Relaxed structures from a DFT study of S on Si's site next to interstitial O in Si (Fd-3m)

They can include metastable forms, forms that only their symmetry keeps from distorting, and reference structures, such as a clean host or a free molecule. Many lattices were held, and may come from another functional. Learned potentials proposed many of the starting structures, and made any amorphous part.

A supercell with the defect (1 O, 1 S and 215 Si atoms, charge +1, net moment 1 μB), relaxed in r2SCAN:
217
Lattice="16.3327 0 0 0 0 16.3327 0 -16.3327 0" pbc="T T T"
Si 6.122 -15.652 0.688
Si 0.69 -15.636 0.704
Si 11.56 -15.646 0.699
Si 3.405 -12.931 0.685
Si 8.843 -12.927 0.686
Si 14.291 -12.906 0.707
Si 0.685 -10.197 0.684
Si 6.125 -10.207 0.68
Si 11.567 -10.202 0.683
Si 3.407 -7.484 0.671
Si 8.847 -7.485 0.676
Si 14.288 -7.469 0.67
Si 0.679 -4.759 0.679
Si 6.131 -4.763 0.667
Si 11.565 -4.766 0.683
Si 3.406 -2.036 0.683
Si 8.845 -2.043 0.683
Si 14.29 -2.035 0.697
Si 4.761 -14.293 2.05
Si 2.041 -11.571 2.041
Si 7.483 -11.567 2.045
Si 4.765 -8.846 2.037
Si 10.205 -8.844 2.04
Si 15.65 -8.848 2.027
Si 2.046 -6.129 2.028
Si 7.488 -6.124 2.033
Si 12.93 -6.121 2.042
Si 4.773 -3.404 2.026
Si 10.21 -3.4 2.04
Si 15.654 -3.403 2.045
Si 2.047 -0.679 2.049
Si 7.49 -0.679 2.04
Si 10.199 -14.286 2.054
Si 15.651 -14.281 2.055
Si 12.922 -11.56 2.054
Si 12.926 -0.676 2.052
Si 3.401 -15.655 3.417
Si 8.845 -15.655 3.412
Si 14.292 -15.651 3.408
Si 0.682 -12.928 3.414
Si 6.125 -12.935 3.406
Si 11.567 -12.931 3.412
Si 3.409 -10.218 3.397
Si 8.848 -10.21 3.403
Si 14.292 -10.211 3.404
Si 0.691 -7.511 3.374
Si 6.132 -7.49 3.395
Si 11.57 -7.488 3.399
Si 3.419 -4.772 3.381
Si 8.851 -4.767 3.394
Si 14.294 -4.767 3.403
Si 0.686 -2.045 3.403
Si 6.129 -2.045 3.388
Si 11.569 -2.044 3.407
Si 15.655 -6.172 4.717
Si 2.061 -3.417 4.738
Si 7.486 -3.406 4.743
Si 2.035 -14.295 4.78
Si 7.482 -14.295 4.77
Si 12.931 -14.295 4.771
Si 4.765 -11.576 4.764
Si 10.205 -11.572 4.768
Si 15.651 -11.575 4.777
Si 2.046 -8.863 4.751
Si 12.927 -8.858 4.754
Si 7.49 -8.85 4.761
Si 4.772 -6.132 4.753
Si 10.212 -6.126 4.758
Si 12.932 -3.403 4.766
Si 4.779 -0.687 4.755
Si 10.21 -0.683 4.768
Si 15.657 -0.683 4.761
Si 0.719 -4.847 6.04
Si 0.673 -15.667 6.141
Si 6.121 -15.656 6.133
Si 11.579 -15.663 6.133
Si 3.401 -12.933 6.131
Si 8.848 -12.94 6.126
Si 14.29 -12.947 6.145
Si 0.682 -10.211 6.126
Si 6.133 -10.221 6.12
Si 11.569 -10.212 6.123
Si 3.42 -7.513 6.106
Si 8.854 -7.49 6.12
Si 14.293 -7.508 6.103
Si 6.141 -4.775 6.108
Si 11.57 -4.766 6.122
Si 3.429 -2.064 6.102
Si 14.311 -2.051 6.122
Si 8.832 -2.045 6.108
Si 15.69 -3.506 7.361
Si 4.756 -14.296 7.495
Si 10.212 -14.296 7.489
Si 15.649 -14.312 7.526
Si 2.04 -11.571 7.489
Si 7.489 -11.579 7.486
Si 12.929 -11.567 7.489
Si 4.775 -8.864 7.479
Si 10.211 -8.851 7.484
Si 15.653 -8.848 7.481
Si 2.064 -6.159 7.462
Si 7.494 -6.133 7.48
Si 12.932 -6.148 7.459
Si 4.79 -3.416 7.471
Si 10.189 -3.407 7.464
Si 2.072 -0.7 7.457
Si 7.49 -0.683 7.485
Si 12.939 -0.7 7.498
Si 0.861 -2.302 8.667
Si 8.85 -15.654 8.849
Si 6.123 -12.934 8.85
Si 11.533 -12.896 8.848
Si 3.404 -10.212 8.848
Si 8.843 -10.21 8.844
Si 14.288 -10.202 8.846
Si 0.689 -7.49 8.838
Si 6.15 -7.518 8.838
Si 11.57 -7.486 8.841
Si 3.49 -4.853 8.809
Si 8.847 -4.767 8.843
Si 14.322 -4.798 8.783
Si 6.131 -2.046 8.842
Si 11.538 -2.043 8.819
Si 3.394 -15.665 8.855
Si 14.186 -15.598 8.898
Si 0.672 -12.923 8.857
O 16.148 -1.68 9.769
Si 12.796 -3.565 10.02
Si 2.033 -14.284 10.209
Si 7.488 -14.292 10.208
Si 12.874 -14.216 10.239
Si 4.762 -11.572 10.209
Si 10.191 -11.551 10.217
Si 15.648 -11.554 10.212
Si 7.489 -8.866 10.208
Si 2.045 -8.845 10.205
Si 12.928 -8.843 10.205
Si 4.812 -6.171 10.207
Si 10.194 -6.14 10.201
Si 15.652 -6.126 10.191
Si 2.17 -3.505 10.163
Si 7.488 -3.405 10.204
Si 4.774 -0.68 10.203
Si 10.209 -0.686 10.212
Si 15.454 -0.429 10.495
Si 0.661 -4.713 11.515
Si 3.408 -2.046 11.546
Si 6.127 -15.651 11.569
Si 11.557 -15.641 11.572
Si 3.4 -12.93 11.573
Si 8.841 -12.928 11.573
Si 14.278 -12.89 11.588
Si 0.681 -10.199 11.571
Si 6.113 -10.206 11.571
Si 11.561 -10.194 11.572
Si 3.387 -7.468 11.565
Si 8.834 -7.493 11.566
Si 14.294 -7.482 11.561
Si 6.127 -4.764 11.566
Si 11.553 -4.786 11.559
Si 8.843 -2.04 11.569
Si 0.691 -15.547 11.69
S 14.261 -1.835 11.843
Si 4.767 -14.288 12.929
Si 2.044 -11.557 12.931
Si 7.48 -11.564 12.934
Si 12.916 -11.543 12.946
Si 4.754 -8.831 12.928
Si 10.202 -8.836 12.931
Si 15.65 -8.838 12.928
Si 2.011 -6.086 12.921
Si 7.488 -6.121 12.927
Si 12.929 -6.122 12.916
Si 4.763 -3.397 12.924
Si 10.214 -3.398 12.916
Si 2.056 -0.679 12.929
Si 7.484 -0.678 12.93
Si 10.198 -14.287 12.952
Si 15.635 -14.2 13
Si 15.695 -3.351 12.987
Si 12.876 -0.559 13.086
Si 3.413 -15.649 14.293
Si 8.833 -15.649 14.301
Si 0.691 -12.88 14.336
Si 6.12 -12.925 14.295
Si 11.56 -12.916 14.302
Si 3.404 -10.199 14.291
Si 8.842 -10.202 14.292
Si 14.288 -10.191 14.299
Si 0.676 -7.473 14.281
Si 6.124 -7.48 14.286
Si 11.568 -7.478 14.289
Si 3.398 -4.753 14.283
Si 8.855 -4.761 14.284
Si 14.266 -4.735 14.272
Si 11.546 -2.051 14.319
Si 0.701 -1.992 14.33
Si 6.126 -2.041 14.289
Si 14.308 -15.578 14.373
Si 2.04 -8.836 15.645
Si 7.482 -8.842 15.65
Si 4.762 -6.119 15.642
Si 10.208 -6.121 15.649
Si 15.655 -6.101 15.632
Si 7.493 -3.4 15.643
Si 2.045 -14.288 15.656
Si 7.477 -14.285 15.66
Si 12.908 -14.249 15.7
Si 4.76 -11.564 15.654
Si 10.198 -11.559 15.659
Si 15.645 -11.541 15.675
Si 12.925 -8.835 15.654
Si 2.048 -3.402 15.659
Si 12.927 -3.392 15.668
Si 4.769 -0.68 15.653
Si 10.196 -0.665 15.665
Si 15.653 -0.657 15.691

A supercell with the defect (1 O, 1 S and 63 Si atoms, charge +1, net moment 1 μB), relaxed in r2SCAN:
65
Lattice="10.8884 0 0 0 0 10.8885 0 -10.8885 0" pbc="T T T"
Si 6.114 -4.709 0.643
Si 0.672 -10.188 0.689
Si 8.818 -7.488 0.689
Si 3.398 -7.442 0.688
Si 0.668 -4.768 0.678
Si 8.851 -2.037 0.659
Si 6.121 -10.128 0.789
S 3.332 -1.886 0.935
Si 2.032 -6.101 2.045
Si 7.463 -6.087 2.033
Si 10.214 -3.383 2.024
Si 7.497 -0.681 2.038
Si 4.747 -8.769 2.086
Si 10.191 -8.838 2.06
Si 4.81 -3.368 2.109
Si 1.983 -0.564 2.19
Si 8.846 -10.216 3.415
Si 0.676 -7.476 3.406
Si 6.139 -7.463 3.415
Si 8.859 -4.755 3.381
Si 3.381 -4.741 3.405
Si 0.664 -2.053 3.427
Si 6.141 -1.998 3.43
Si 3.423 -10.146 3.462
Si 4.759 -6.141 4.741
Si 7.498 -3.41 4.738
Si 7.482 -8.852 4.769
Si 2.02 -8.827 4.79
Si 10.206 -6.118 4.758
Si 2.044 -3.385 4.782
Si 4.772 -0.655 4.787
Si 10.211 -0.681 4.77
Si 0.684 -10.223 6.14
Si 3.395 -7.497 6.143
Si 8.861 -7.507 6.115
Si 0.688 -4.769 6.122
Si 6.161 -4.832 6.053
Si 8.852 -2.059 6.103
Si 3.425 -2.038 6.132
Si 6.129 -10.206 6.157
Si 4.802 -3.491 7.366
Si 4.764 -8.857 7.526
Si 10.209 -8.86 7.491
Si 7.502 -6.156 7.467
Si 2.043 -6.128 7.485
Si 10.208 -3.413 7.463
Si 2.052 -0.693 7.498
Si 7.52 -0.691 7.465
Si 6.31 -2.296 8.666
Si 0.669 -7.481 8.841
Si 3.437 -4.774 8.797
Si 8.915 -4.843 8.817
Si 0.653 -2.035 8.817
Si 3.304 -10.159 8.897
Si 8.843 -10.217 8.858
Si 6.124 -7.477 8.855
O 5.249 -1.695 9.759
Si 1.925 -3.525 10.033
Si 7.469 -8.85 10.204
Si 2.002 -8.781 10.238
Si 10.221 -6.162 10.217
Si 4.766 -6.103 10.201
Si 7.609 -3.492 10.171
Si 10.222 -0.674 10.209
Si 4.542 -0.458 10.493

A supercell with the defect (1 O, 1 S and 63 Si atoms, charge +1, net moment 1 μB), relaxed in HSE06:
65
Lattice="10.8884 0 0 0 0 10.8885 0 -10.8885 0" pbc="T T T"
Si 6.109 -4.707 0.644
Si 0.676 -10.193 0.69
Si 8.817 -7.49 0.687
Si 3.397 -7.442 0.691
Si 0.665 -4.773 0.675
Si 8.851 -2.038 0.661
Si 6.126 -10.123 0.794
S 3.356 -1.879 0.944
Si 2.031 -6.1 2.044
Si 7.462 -6.086 2.032
Si 10.215 -3.385 2.022
Si 7.5 -0.68 2.04
Si 4.748 -8.767 2.088
Si 10.193 -8.839 2.059
Si 4.802 -3.355 2.11
Si 1.996 -0.573 2.189
Si 8.847 -10.215 3.417
Si 0.676 -7.476 3.406
Si 6.139 -7.461 3.417
Si 8.86 -4.757 3.379
Si 3.378 -4.739 3.406
Si 0.668 -2.057 3.426
Si 6.143 -1.995 3.434
Si 3.427 -10.147 3.465
Si 4.757 -6.139 4.74
Si 7.498 -3.412 4.736
Si 7.482 -8.851 4.77
Si 2.02 -8.829 4.788
Si 10.206 -6.119 4.758
Si 2.043 -3.386 4.787
Si 4.773 -0.655 4.792
Si 10.215 -0.681 4.767
Si 0.685 -10.224 6.14
Si 3.395 -7.5 6.14
Si 8.861 -7.508 6.117
Si 0.686 -4.772 6.125
Si 6.16 -4.832 6.054
Si 8.854 -2.061 6.095
Si 3.425 -2.039 6.134
Si 6.13 -10.206 6.16
Si 4.802 -3.493 7.368
Si 4.762 -8.857 7.527
Si 10.209 -8.861 7.492
Si 7.501 -6.156 7.468
Si 2.042 -6.134 7.482
Si 10.204 -3.414 7.461
Si 2.051 -0.693 7.5
Si 7.527 -0.694 7.459
Si 6.309 -2.293 8.664
Si 0.665 -7.48 8.842
Si 3.435 -4.783 8.792
Si 8.91 -4.84 8.819
Si 0.649 -2.039 8.813
Si 3.298 -10.154 8.9
Si 8.845 -10.22 8.859
Si 6.124 -7.478 8.857
O 5.249 -1.667 9.737
Si 1.917 -3.539 10.022
Si 7.47 -8.852 10.203
Si 1.997 -8.777 10.24
Si 10.215 -6.162 10.218
Si 4.765 -6.104 10.202
Si 7.604 -3.488 10.172
Si 10.223 -0.677 10.21
Si 4.545 -0.448 10.495

A supercell with the defect (1 O, 1 S and 63 Si atoms, charge +1, net moment 1 μB), relaxed in PBEsol:
65
Lattice="10.8884 0 0 0 0 10.8885 0 -10.8885 0" pbc="T T T"
Si 6.144 -4.73 0.64
Si 0.655 -10.165 0.676
Si 8.817 -7.49 0.7
Si 3.401 -7.435 0.685
Si 0.679 -4.753 0.697
Si 8.855 -2.032 0.66
Si 6.101 -10.152 0.788
S 3.236 -1.961 0.856
Si 7.467 -6.095 2.04
Si 10.204 -3.382 2.035
Si 7.495 -0.687 2.037
Si 4.741 -8.774 2.077
Si 10.189 -8.836 2.065
Si 2.034 -6.105 2.055
Si 4.846 -3.428 2.108
Si 1.928 -0.56 2.16
Si 3.411 -10.163 3.432
Si 8.844 -10.223 3.414
Si 0.676 -7.48 3.411
Si 6.138 -7.476 3.413
Si 3.391 -4.755 3.413
Si 8.854 -4.758 3.39
Si 0.657 -2.057 3.435
Si 6.142 -2.014 3.421
Si 4.757 -6.159 4.745
Si 7.5 -3.407 4.749
Si 7.487 -8.854 4.766
Si 2.023 -8.834 4.788
Si 10.212 -6.114 4.763
Si 2.055 -3.383 4.776
Si 4.772 -0.656 4.763
Si 10.206 -0.684 4.776
Si 6.166 -4.846 6.049
Si 0.682 -10.224 6.137
Si 6.125 -10.207 6.142
Si 8.866 -7.508 6.113
Si 0.697 -4.759 6.122
Si 8.857 -2.061 6.124
Si 3.433 -2.032 6.123
Si 3.39 -7.491 6.161
Si 4.81 -3.491 7.352
Si 4.771 -8.855 7.52
Si 10.214 -8.855 7.49
Si 7.511 -6.156 7.469
Si 2.047 -6.095 7.51
Si 10.23 -3.409 7.48
Si 2.059 -0.688 7.487
Si 7.516 -0.679 7.462
Si 6.321 -2.302 8.655
Si 0.672 -7.471 8.838
Si 8.926 -4.842 8.816
Si 3.448 -4.727 8.829
Si 0.669 -2.012 8.835
Si 8.834 -10.204 8.852
Si 3.302 -10.148 8.883
Si 6.127 -7.475 8.85
O 5.215 -1.734 9.742
Si 1.984 -3.424 10.132
Si 7.458 -8.852 10.207
Si 2.005 -8.77 10.235
Si 10.232 -6.155 10.223
Si 4.775 -6.099 10.198
Si 7.621 -3.489 10.173
Si 10.21 -0.656 10.204
Si 4.504 -0.48 10.476

A supercell with the defect (1 O, 1 S and 63 Si atoms, charge +1, net moment 1 μB), relaxed in RPBE:
65
Lattice="10.8884 0 0 0 0 10.8885 0 -10.8885 0" pbc="T T T"
Si 6.147 -4.734 0.642
Si 0.653 -10.164 0.677
Si 8.819 -7.492 0.698
Si 3.4 -7.436 0.686
Si 0.677 -4.755 0.696
Si 8.854 -2.032 0.659
Si 6.101 -10.146 0.792
S 3.235 -1.955 0.856
Si 7.47 -6.1 2.04
Si 10.205 -3.381 2.035
Si 7.493 -0.687 2.038
Si 4.74 -8.772 2.083
Si 10.188 -8.835 2.065
Si 2.034 -6.105 2.055
Si 4.855 -3.437 2.115
Si 1.93 -0.556 2.159
Si 3.411 -10.163 3.436
Si 8.843 -10.221 3.414
Si 0.677 -7.48 3.411
Si 6.137 -7.473 3.415
Si 3.393 -4.756 3.414
Si 8.856 -4.759 3.388
Si 0.658 -2.054 3.432
Si 6.145 -2.016 3.423
Si 4.756 -6.157 4.749
Si 7.502 -3.41 4.749
Si 7.484 -8.854 4.767
Si 2.024 -8.834 4.79
Si 10.212 -6.115 4.763
Si 2.054 -3.382 4.774
Si 4.771 -0.66 4.764
Si 10.207 -0.682 4.774
Si 0.681 -10.222 6.137
Si 6.125 -10.209 6.142
Si 8.864 -7.507 6.114
Si 0.699 -4.76 6.12
Si 6.165 -4.843 6.051
Si 8.863 -2.062 6.117
Si 3.432 -2.034 6.124
Si 3.393 -7.493 6.16
Si 4.808 -3.491 7.356
Si 4.77 -8.856 7.521
Si 10.212 -8.855 7.492
Si 7.509 -6.156 7.471
Si 2.048 -6.1 7.506
Si 10.231 -3.41 7.478
Si 2.057 -0.687 7.488
Si 7.522 -0.682 7.456
Si 6.326 -2.3 8.651
Si 0.67 -7.47 8.838
Si 8.925 -4.841 8.816
Si 3.446 -4.733 8.828
Si 0.666 -2.013 8.833
Si 8.834 -10.206 8.852
Si 3.299 -10.144 8.882
Si 6.125 -7.476 8.852
O 5.225 -1.713 9.737
Si 1.974 -3.436 10.12
Si 7.457 -8.854 10.208
Si 2.002 -8.769 10.235
Si 10.229 -6.155 10.223
Si 4.774 -6.101 10.201
Si 7.619 -3.49 10.173
Si 10.209 -0.658 10.205
Si 4.503 -0.468 10.478
